Relaxed structures from a DFT study of these cases:
- Mo(C6H6)2 adsorbed on a full inhibitor layer of acetic acid (bound by AcOH → C2H3O2* + ½ H2; 5.6 per nm²) on bare TiN(100)
- the reaction [C2H3O2]* + Mo(C6H6)2 → [C2H3O2]Mo(C6H6)* + C6H6 at a full inhibitor layer of acetic acid (bound by AcOH → C2H3O2* + ½ H2; 5.6 per nm²) on bare TiN(100)
- the reaction Mo(C6H6)2 → C12H11Mo* + H* (by C-H scission, on the surface's metal atoms) at a full inhibitor layer of acetic acid (bound by AcOH → C2H3O2* + ½ H2; 5.6 per nm²) on bare TiN(100)
- Mo(C6H6)2 adsorbed on a full inhibitor layer of acetic acid (bound by AcOH → C2H3O2* + ½ H2; 5.6 per nm²), less one molecule per cell, on bare TiN(100)
- the reaction [C2H3O2]* + Mo(C6H6)2 → [C2H3O2]Mo(C6H6)* + C6H6 at a full inhibitor layer of acetic acid (bound by AcOH → C2H3O2* + ½ H2; 5.6 per nm²), less one molecule per cell, on bare TiN(100)

They can include metastable forms and reference structures, such as a clean host or a free molecule. Learned potentials proposed many of the starting structures, and made any amorphous part.

A slab (C30H39MoN80O18Ti80), relaxed in r2SCAN+rVV10 with the first 80 atoms held:
248
Lattice="13.3585 0 0 0 13.3585 0 0 0 27.5" pbc="T T F"
N 0 0 6
N 6.679 0 6
Ti 4.676 0.668 6
Ti 11.355 0.668 6
N 2.672 1.336 6
N 9.351 1.336 6
Ti 0.668 2.004 6
Ti 7.347 2.004 6
N 5.343 2.672 6
N 12.023 2.672 6
Ti 3.34 3.34 6
Ti 10.019 3.34 6
N 1.336 4.008 6
N 8.015 4.008 6
Ti 6.011 4.676 6
Ti 12.691 4.676 6
N 4.008 5.343 6
N 10.687 5.343 6
Ti 2.004 6.011 6
Ti 8.683 6.011 6
N 0 6.679 6
N 6.679 6.679 6
Ti 4.676 7.347 6
Ti 11.355 7.347 6
N 2.672 8.015 6
N 9.351 8.015 6
Ti 0.668 8.683 6
Ti 7.347 8.683 6
N 5.343 9.351 6
N 12.023 9.351 6
Ti 3.34 10.019 6
Ti 10.019 10.019 6
N 1.336 10.687 6
N 8.015 10.687 6
Ti 6.011 11.355 6
Ti 12.691 11.355 6
N 4.008 12.023 6
N 10.687 12.023 6
Ti 2.004 12.691 6
Ti 8.683 12.691 6
Ti 0 0 8.112
Ti 6.679 0 8.112
N 4.676 0.668 8.112
N 11.355 0.668 8.112
Ti 2.672 1.336 8.112
Ti 9.351 1.336 8.112
N 0.668 2.004 8.112
N 7.347 2.004 8.112
Ti 5.343 2.672 8.112
Ti 12.023 2.672 8.112
N 3.34 3.34 8.112
N 10.019 3.34 8.112
Ti 1.336 4.008 8.112
Ti 8.015 4.008 8.112
N 6.011 4.676 8.112
N 12.691 4.676 8.112
Ti 4.008 5.343 8.112
Ti 10.687 5.343 8.112
N 2.004 6.011 8.112
N 8.683 6.011 8.112
Ti 0 6.679 8.112
Ti 6.679 6.679 8.112
N 4.676 7.347 8.112
N 11.355 7.347 8.112
Ti 2.672 8.015 8.112
Ti 9.351 8.015 8.112
N 0.668 8.683 8.112
N 7.347 8.683 8.112
Ti 5.343 9.351 8.112
Ti 12.023 9.351 8.112
N 3.34 10.019 8.112
N 10.019 10.019 8.112
Ti 1.336 10.687 8.112
Ti 8.015 10.687 8.112
N 6.011 11.355 8.112
N 12.691 11.355 8.112
Ti 4.008 12.023 8.112
Ti 10.687 12.023 8.112
N 2.004 12.691 8.112
N 8.683 12.691 8.112
Ti 11.366 0.643 10.244
Ti 4.672 0.67 10.218
N 9.356 1.332 10.24
Ti 0.677 2 10.226
Ti 7.342 2 10.214
N 5.343 2.673 10.242
N 12.022 2.67 10.246
Ti 3.339 3.349 10.218
Ti 10.011 3.359 10.237
Ti 6.018 4.678 10.21
Ti 12.697 4.689 10.243
Ti 1.998 6.012 10.226
Ti 8.681 6.003 10.228
Ti 11.355 7.337 10.232
Ti 4.666 7.357 10.221
Ti 0.664 8.685 10.226
Ti 7.349 8.678 10.227
Ti 3.345 10.024 10.23
Ti 10.018 10.017 10.227
N 1.339 10.689 10.248
Ti 6.014 11.355 10.214
Ti 12.689 11.359 10.22
Ti 2.003 12.699 10.224
Ti 8.68 12.673 10.232
N 0.004 0 10.265
N 2.674 1.342 10.253
N 1.333 4.007 10.262
N 8.014 4.003 10.256
N 4.007 5.349 10.251
N 10.688 5.343 10.263
N 0.001 6.683 10.262
N 6.676 6.681 10.254
N 2.667 8.02 10.258
N 9.352 8.008 10.26
N 12.02 9.35 10.258
N 5.345 9.353 10.255
N 8.015 10.68 10.253
N 4.009 12.025 10.254
N 10.685 12.017 10.258
N 6.681 13.357 10.25
Ti 9.353 1.324 12.235
Ti 12.02 2.667 12.237
N 6.005 4.679 12.235
N 6.015 11.358 12.243
N 4.671 0.702 12.279
N 0.646 1.991 12.306
N 7.363 1.976 12.29
Ti 5.353 2.667 12.34
N 3.364 3.36 12.284
N 2.014 5.992 12.292
N 8.651 5.99 12.302
N 4.657 7.381 12.281
N 11.376 7.358 12.298
N 7.356 8.648 12.293
N 0.654 8.716 12.29
N 9.991 9.995 12.292
Ti 1.344 10.685 12.346
N 12.69 11.358 12.254
N 2.04 12.71 12.281
N 11.358 0.666 12.399
Ti 2.672 1.362 12.362
N 10.015 3.328 12.384
Ti 1.338 4.005 12.378
Ti 8.006 3.99 12.37
N 12.691 4.667 12.379
Ti 4.01 5.344 12.351
Ti 10.681 5.336 12.38
Ti 0.005 6.68 12.381
Ti 6.669 6.671 12.359
Ti 2.665 8.028 12.368
Ti 9.345 7.991 12.371
Ti 5.344 9.363 12.363
Ti 12.017 9.364 12.367
N 3.348 10.028 12.352
Ti 8.018 10.675 12.36
Ti 4.018 12.044 12.361
Ti 10.686 12.022 12.375
N 8.682 12.688 12.367
Ti 0.005 13.342 12.387
Ti 6.686 13.353 12.357
O 1.274 10.961 14.345
O 2.615 1.71 14.395
O 5.592 2.857 14.355
O 1.568 3.701 14.403
O 7.582 3.898 14.385
O 4.28 5.596 14.373
O 10.522 5.669 14.405
O 6.281 6.614 14.39
O 0.303 6.908 14.392
O 9.501 7.674 14.409
O 2.316 7.912 14.39
O 5.693 9.53 14.395
O 11.811 9.662 14.399
O 7.727 10.491 14.381
O 10.782 11.661 14.4
O 4.322 12.287 14.386
O 0.363 13.007 14.428
O 6.344 13.263 14.374
H 9.936 1.528 14.763
C 6.524 3.485 14.937
C 5.179 6.297 14.924
C 1.039 12.061 14.927
C 5.284 12.886 14.949
C 2.216 2.769 14.963
C 10.05 6.69 14.983
C 1.266 7.501 14.961
C 6.728 9.977 14.963
C 11.171 10.598 14.963
H 13.064 1.496 15.827
C 9.504 1.653 15.755
H 9.933 3.775 15.823
H 8.977 12.922 15.942
H 4.494 7.84 16.138
H 2.685 11.862 16.198
C 4.89 6.833 16.295
C 1.653 12.195 16.29
C 8.993 0.526 16.441
C 2.554 2.928 16.418
C 9.54 2.928 16.373
C 6.318 3.761 16.397
C 1.111 7.778 16.428
H 9.942 9.726 16.41
C 10.799 10.405 16.406
C 5.144 13.187 16.414
H 4.313 0.528 16.528
H 3.626 2.771 16.534
C 10.192 6.755 16.477
H 0.433 8.632 16.513
C 6.806 9.881 16.462
H 5.296 4.103 16.551
H 12.406 12.621 16.644
H 11.044 7.404 16.695
H 7.371 8.975 16.701
H 1.604 13.213 16.661
H 6.058 0.267 16.806
H 2.273 3.915 16.775
H 7.03 4.496 16.761
H 4.133 6.234 16.798
C 12.759 1.38 16.861
H 10.392 5.771 16.894
H 0.648 6.928 16.929
H 5.799 6.906 16.889
H 9.305 7.199 16.928
H 2.063 8.037 16.886
H 5.816 9.798 16.905
H 7.348 10.735 16.866
H 10.512 11.347 16.869
H 2.039 2.165 17.004
H 6.451 2.831 16.954
H 11.609 9.925 16.956
H 1.146 11.527 16.99
H 4.887 12.282 16.964
C 12.396 0.093 17.334
H 12.928 3.484 17.354
Mo 10.666 1.477 17.687
C 12.685 2.496 17.729
C 9.075 3.069 17.704
C 8.528 0.674 17.772
H 9.111 4.037 18.192
H 8.156 13.171 18.315
C 8.568 1.944 18.406
C 11.988 13.272 18.68
H 11.71 12.288 19.039
C 12.255 2.324 19.071
H 8.222 2.052 19.428
C 11.913 1.032 19.547
H 12.177 3.181 19.728
H 11.582 0.903 20.571

A slab (C30H39MoN80O18Ti80), relaxed in r2SCAN+rVV10 with the first 80 atoms held:
248
Lattice="13.3585 0 0 0 13.3585 0 0 0 27.5" pbc="T T F"
N 0 0 6
N 6.679 0 6
Ti 4.676 0.668 6
Ti 11.355 0.668 6
N 2.672 1.336 6
N 9.351 1.336 6
Ti 0.668 2.004 6
Ti 7.347 2.004 6
N 5.343 2.672 6
N 12.023 2.672 6
Ti 3.34 3.34 6
Ti 10.019 3.34 6
N 1.336 4.008 6
N 8.015 4.008 6
Ti 6.011 4.676 6
Ti 12.691 4.676 6
N 4.008 5.343 6
N 10.687 5.343 6
Ti 2.004 6.011 6
Ti 8.683 6.011 6
N 0 6.679 6
N 6.679 6.679 6
Ti 4.676 7.347 6
Ti 11.355 7.347 6
N 2.672 8.015 6
N 9.351 8.015 6
Ti 0.668 8.683 6
Ti 7.347 8.683 6
N 5.343 9.351 6
N 12.023 9.351 6
Ti 3.34 10.019 6
Ti 10.019 10.019 6
N 1.336 10.687 6
N 8.015 10.687 6
Ti 6.011 11.355 6
Ti 12.691 11.355 6
N 4.008 12.023 6
N 10.687 12.023 6
Ti 2.004 12.691 6
Ti 8.683 12.691 6
Ti 0 0 8.112
Ti 6.679 0 8.112
N 4.676 0.668 8.112
N 11.355 0.668 8.112
Ti 2.672 1.336 8.112
Ti 9.351 1.336 8.112
N 0.668 2.004 8.112
N 7.347 2.004 8.112
Ti 5.343 2.672 8.112
Ti 12.023 2.672 8.112
N 3.34 3.34 8.112
N 10.019 3.34 8.112
Ti 1.336 4.008 8.112
Ti 8.015 4.008 8.112
N 6.011 4.676 8.112
N 12.691 4.676 8.112
Ti 4.008 5.343 8.112
Ti 10.687 5.343 8.112
N 2.004 6.011 8.112
N 8.683 6.011 8.112
Ti 0 6.679 8.112
Ti 6.679 6.679 8.112
N 4.676 7.347 8.112
N 11.355 7.347 8.112
Ti 2.672 8.015 8.112
Ti 9.351 8.015 8.112
N 0.668 8.683 8.112
N 7.347 8.683 8.112
Ti 5.343 9.351 8.112
Ti 12.023 9.351 8.112
N 3.34 10.019 8.112
N 10.019 10.019 8.112
Ti 1.336 10.687 8.112
Ti 8.015 10.687 8.112
N 6.011 11.355 8.112
N 12.691 11.355 8.112
Ti 4.008 12.023 8.112
Ti 10.687 12.023 8.112
N 2.004 12.691 8.112
N 8.683 12.691 8.112
N 0.005 0.001 10.238
Ti 4.679 0.675 10.223
Ti 0.669 2.013 10.221
Ti 7.351 1.997 10.222
N 5.346 2.674 10.249
Ti 3.341 3.348 10.224
Ti 10.017 3.346 10.236
N 8.014 4.004 10.249
Ti 6.011 4.68 10.209
Ti 12.694 4.683 10.243
Ti 2 6.012 10.227
Ti 8.681 6.007 10.224
Ti 11.361 7.339 10.221
Ti 4.663 7.359 10.226
Ti 0.671 8.682 10.228
Ti 7.339 8.678 10.222
N 12.022 9.346 10.245
Ti 3.343 10.025 10.237
Ti 10.008 10.009 10.216
N 1.343 10.69 10.249
N 8.009 10.681 10.25
Ti 12.696 11.349 10.206
Ti 6.008 11.356 10.217
N 10.683 12.014 10.239
Ti 2.016 12.704 10.218
Ti 8.674 12.683 10.232
N 6.678 -0.001 10.253
Ti 11.357 0.653 10.286
N 2.676 1.347 10.252
N 9.36 1.328 10.276
N 12.018 2.667 10.279
N 1.335 4.011 10.258
N 10.687 5.343 10.256
N 4.006 5.35 10.252
N 0.003 6.68 10.26
N 6.674 6.681 10.251
N 2.668 8.021 10.259
N 9.349 8.007 10.252
N 5.34 9.354 10.256
N 4.01 12.028 10.255
N 6.006 4.682 12.235
N 6.009 11.356 12.249
N 12.693 11.35 12.223
N 4.67 0.708 12.288
Ti 9.342 1.307 12.341
N 0.658 1.996 12.292
N 7.364 1.976 12.305
Ti 5.355 2.678 12.348
Ti 12.022 2.688 12.335
N 3.368 3.363 12.303
N 10.005 3.35 12.32
Ti 8.004 4.001 12.346
N 2.017 5.995 12.294
N 8.65 5.996 12.293
N 4.658 7.381 12.286
N 11.378 7.361 12.289
N 7.351 8.649 12.288
N 0.658 8.718 12.306
Ti 12.035 9.349 12.331
N 9.989 9.994 12.297
Ti 1.342 10.703 12.34
Ti 10.662 11.947 12.305
N 2.03 12.72 12.301
Ti 0.056 13.341 12.301
N 11.371 0.635 12.402
Ti 2.681 1.374 12.363
Ti 1.34 4.002 12.374
N 12.688 4.669 12.39
Ti 4.011 5.348 12.355
Ti 10.684 5.366 12.359
Ti 0.009 6.68 12.378
Ti 6.671 6.674 12.355
Ti 2.655 8.038 12.374
Ti 9.343 8.009 12.354
Ti 5.338 9.362 12.368
N 3.341 10.033 12.371
Ti 7.999 10.674 12.357
Ti 4.007 12.046 12.365
N 8.674 12.671 12.367
Ti 6.678 13.349 12.362
O 2.543 1.691 14.415
O 5.641 2.87 14.393
O 1.523 3.698 14.403
O 7.632 3.913 14.373
O 4.299 5.577 14.385
O 10.505 5.7 14.384
O 6.306 6.589 14.387
O 0.321 6.854 14.395
O 9.459 7.69 14.399
O 2.33 7.868 14.404
O 5.691 9.518 14.396
O 11.807 9.668 14.378
O 7.722 10.486 14.386
O 1.18 11.115 14.386
O 10.891 11.715 14.372
O 4.306 12.295 14.394
O 0.033 13.042 14.365
O 6.338 13.258 14.393
Mo 11.315 0.736 14.579
H 10.067 3.544 14.585
H 8.424 1.679 14.935
C 5.23 6.227 14.943
C 11.203 10.608 14.943
C 2.094 2.728 14.981
C 6.619 3.432 14.96
C 9.939 6.668 14.967
C 1.33 7.35 14.974
C 6.721 9.975 14.966
C 0.675 12.096 14.966
C 5.266 12.891 14.958
C 10.349 2.696 15.178
C 9.417 1.64 15.364
H 12.354 3.463 15.534
C 11.662 2.65 15.721
C 9.803 0.527 16.158
H 9.143 13.03 16.226
H 4.561 7.641 16.322
H 9.933 9.648 16.276
H 4.746 0.905 16.448
C 5.015 6.647 16.368
C 10.749 10.372 16.351
C 0.853 12.214 16.447
C 5.113 13.234 16.412
C 12.013 1.554 16.549
C 2.277 2.863 16.468
C 6.608 3.507 16.462
C 9.855 6.603 16.466
C 1.34 7.277 16.475
C 6.779 9.888 16.466
H 3.082 3.587 16.627
H 1.465 13.098 16.642
H 1.572 6.244 16.749
H 7.263 8.941 16.722
C 11.074 0.523 16.804
H 7.117 2.619 16.848
H 5.588 3.511 16.842
H 7.158 4.383 16.801
H 9.914 5.57 16.803
H 8.936 7.074 16.814
H 1.347 11.329 16.836
H 10.379 11.273 16.827
H 2.556 1.917 16.928
H 1.377 3.269 16.93
H 4.327 5.975 16.878
H 5.96 6.723 16.903
H 10.7 7.156 16.884
H 0.349 7.509 16.865
H 2.089 7.941 16.898
H 5.779 9.89 16.895
H 11.549 9.916 16.936
H 7.382 10.699 16.872
H 13.249 12.367 16.935
H 4.387 12.584 16.894
H 6.075 13.201 16.922
H 13.014 1.477 16.951
H 11.367 13.035 17.408
H 12.453 5.435 17.692
H 10.722 3.763 18.269
C 12.61 4.756 18.524
C 11.637 3.818 18.847
H 1.192 5.542 19.007
C 0.435 4.806 19.253
C 11.849 2.926 19.892
H 11.091 2.19 20.133
C 0.65 3.912 20.295
C 13.036 2.97 20.613
H 1.574 3.949 20.86
H 13.203 2.27 21.424

A slab (C24H33MoN80O18Ti80), relaxed in r2SCAN+rVV10 with the first 80 atoms held:
236
Lattice="13.3585 0 0 0 13.3585 0 0 0 27.5" pbc="T T F"
N 0 0 6
N 6.679 0 6
Ti 4.676 0.668 6
Ti 11.355 0.668 6
N 2.672 1.336 6
N 9.351 1.336 6
Ti 0.668 2.004 6
Ti 7.347 2.004 6
N 5.343 2.672 6
N 12.023 2.672 6
Ti 3.34 3.34 6
Ti 10.019 3.34 6
N 1.336 4.008 6
N 8.015 4.008 6
Ti 6.011 4.676 6
Ti 12.691 4.676 6
N 4.008 5.343 6
N 10.687 5.343 6
Ti 2.004 6.011 6
Ti 8.683 6.011 6
N 0 6.679 6
N 6.679 6.679 6
Ti 4.676 7.347 6
Ti 11.355 7.347 6
N 2.672 8.015 6
N 9.351 8.015 6
Ti 0.668 8.683 6
Ti 7.347 8.683 6
N 5.343 9.351 6
N 12.023 9.351 6
Ti 3.34 10.019 6
Ti 10.019 10.019 6
N 1.336 10.687 6
N 8.015 10.687 6
Ti 6.011 11.355 6
Ti 12.691 11.355 6
N 4.008 12.023 6
N 10.687 12.023 6
Ti 2.004 12.691 6
Ti 8.683 12.691 6
Ti 0 0 8.112
Ti 6.679 0 8.112
N 4.676 0.668 8.112
N 11.355 0.668 8.112
Ti 2.672 1.336 8.112
Ti 9.351 1.336 8.112
N 0.668 2.004 8.112
N 7.347 2.004 8.112
Ti 5.343 2.672 8.112
Ti 12.023 2.672 8.112
N 3.34 3.34 8.112
N 10.019 3.34 8.112
Ti 1.336 4.008 8.112
Ti 8.015 4.008 8.112
N 6.011 4.676 8.112
N 12.691 4.676 8.112
Ti 4.008 5.343 8.112
Ti 10.687 5.343 8.112
N 2.004 6.011 8.112
N 8.683 6.011 8.112
Ti 0 6.679 8.112
Ti 6.679 6.679 8.112
N 4.676 7.347 8.112
N 11.355 7.347 8.112
Ti 2.672 8.015 8.112
Ti 9.351 8.015 8.112
N 0.668 8.683 8.112
N 7.347 8.683 8.112
Ti 5.343 9.351 8.112
Ti 12.023 9.351 8.112
N 3.34 10.019 8.112
N 10.019 10.019 8.112
Ti 1.336 10.687 8.112
Ti 8.015 10.687 8.112
N 6.011 11.355 8.112
N 12.691 11.355 8.112
Ti 4.008 12.023 8.112
Ti 10.687 12.023 8.112
N 2.004 12.691 8.112
N 8.683 12.691 8.112
N 0.004 0.001 10.238
Ti 4.679 0.675 10.223
Ti 0.668 2.013 10.221
Ti 7.351 1.997 10.222
N 5.346 2.674 10.249
Ti 3.341 3.348 10.224
Ti 10.017 3.345 10.236
N 8.014 4.004 10.25
Ti 6.011 4.68 10.209
Ti 12.693 4.683 10.242
Ti 2.001 6.012 10.227
Ti 8.681 6.007 10.224
Ti 11.361 7.339 10.221
Ti 4.663 7.359 10.225
Ti 0.672 8.682 10.228
Ti 7.34 8.678 10.222
N 12.022 9.346 10.246
Ti 3.343 10.025 10.237
Ti 10.009 10.009 10.217
N 1.343 10.69 10.249
Ti 12.696 11.349 10.206
Ti 6.009 11.356 10.217
N 10.683 12.014 10.24
Ti 2.017 12.703 10.218
Ti 8.674 12.684 10.233
N 6.678 -0.001 10.252
Ti 11.357 0.654 10.288
N 2.676 1.346 10.251
N 9.36 1.329 10.277
N 12.018 2.666 10.279
N 1.335 4.011 10.258
N 10.687 5.343 10.254
N 4.006 5.35 10.252
N 0.003 6.68 10.26
N 6.674 6.681 10.251
N 2.668 8.021 10.259
N 9.349 8.007 10.252
N 5.34 9.354 10.256
N 8.01 10.681 10.25
N 4.01 12.028 10.255
N 6.005 4.682 12.235
N 6.01 11.356 12.25
N 12.694 11.35 12.224
N 4.671 0.708 12.288
Ti 9.343 1.307 12.346
N 0.658 1.996 12.293
N 7.364 1.976 12.305
Ti 5.355 2.679 12.349
Ti 12.02 2.69 12.336
N 3.368 3.363 12.303
N 10.004 3.351 12.32
Ti 8.005 4.002 12.345
N 2.017 5.995 12.293
N 8.65 5.996 12.293
N 4.657 7.381 12.285
N 11.378 7.361 12.287
N 7.351 8.648 12.288
N 0.658 8.717 12.305
Ti 12.036 9.348 12.331
N 9.989 9.992 12.297
Ti 1.342 10.704 12.34
Ti 10.663 11.946 12.306
N 2.031 12.72 12.302
Ti 0.057 13.341 12.301
N 11.372 0.633 12.407
Ti 2.681 1.373 12.361
Ti 1.34 4.001 12.372
N 12.688 4.669 12.389
Ti 4.011 5.349 12.355
Ti 10.685 5.366 12.357
Ti 0.01 6.679 12.377
Ti 6.67 6.674 12.355
Ti 2.655 8.038 12.376
Ti 9.343 8.007 12.356
Ti 5.337 9.362 12.367
N 3.341 10.032 12.372
Ti 8 10.673 12.358
Ti 4.008 12.046 12.365
N 8.674 12.671 12.368
Ti 6.678 13.349 12.361
O 2.545 1.689 14.415
O 5.641 2.872 14.395
O 1.524 3.697 14.403
O 7.63 3.918 14.371
O 4.3 5.577 14.385
O 10.513 5.699 14.376
O 6.306 6.59 14.385
O 0.32 6.854 14.394
O 9.463 7.685 14.403
O 2.328 7.869 14.404
O 5.691 9.517 14.395
O 11.81 9.662 14.378
O 7.722 10.485 14.387
O 1.178 11.115 14.387
O 10.887 11.704 14.371
O 4.308 12.295 14.394
O 0.033 13.044 14.368
O 6.34 13.258 14.393
Mo 11.318 0.747 14.574
H 10.105 3.567 14.598
H 8.431 1.713 14.877
C 5.232 6.225 14.943
C 11.194 10.597 14.94
C 2.097 2.728 14.979
C 6.621 3.432 14.96
C 9.954 6.666 14.967
C 1.325 7.354 14.975
C 6.721 9.97 14.966
C 0.67 12.093 14.967
C 5.268 12.89 14.958
C 10.362 2.704 15.181
C 9.415 1.654 15.325
H 12.362 3.442 15.603
C 11.655 2.637 15.767
C 9.767 0.525 16.111
H 9.096 13.033 16.144
H 4.512 7.603 16.334
H 9.97 9.569 16.269
C 10.728 10.353 16.343
H 4.719 0.89 16.449
C 5.021 6.636 16.372
C 5.115 13.23 16.413
C 2.295 2.864 16.464
C 6.622 3.496 16.463
C 9.904 6.598 16.467
C 1.336 7.295 16.477
C 6.782 9.877 16.465
C 0.838 12.204 16.451
C 11.971 1.525 16.587
H 3.158 3.521 16.609
H 7.297 8.946 16.715
H 1.442 13.09 16.656
C 11.02 0.495 16.789
H 7.195 2.642 16.835
H 7.124 4.402 16.8
H 9.89 5.559 16.795
H 1.747 6.323 16.765
H 9.04 7.14 16.848
H 10.284 11.235 16.791
H 1.337 11.319 16.837
H 2.504 1.903 16.931
H 1.432 3.344 16.922
H 5.61 3.436 16.857
H 4.379 5.929 16.893
H 5.97 6.762 16.889
H 10.809 7.068 16.859
H 0.321 7.36 16.864
H 1.968 8.078 16.891
H 5.783 9.845 16.894
H 7.359 10.704 16.876
H 13.229 12.345 16.932
H 4.409 12.56 16.9
H 6.08 13.225 16.918
H 12.964 1.425 17.006
H 11.546 9.968 16.953
H 11.287 12.992 17.385
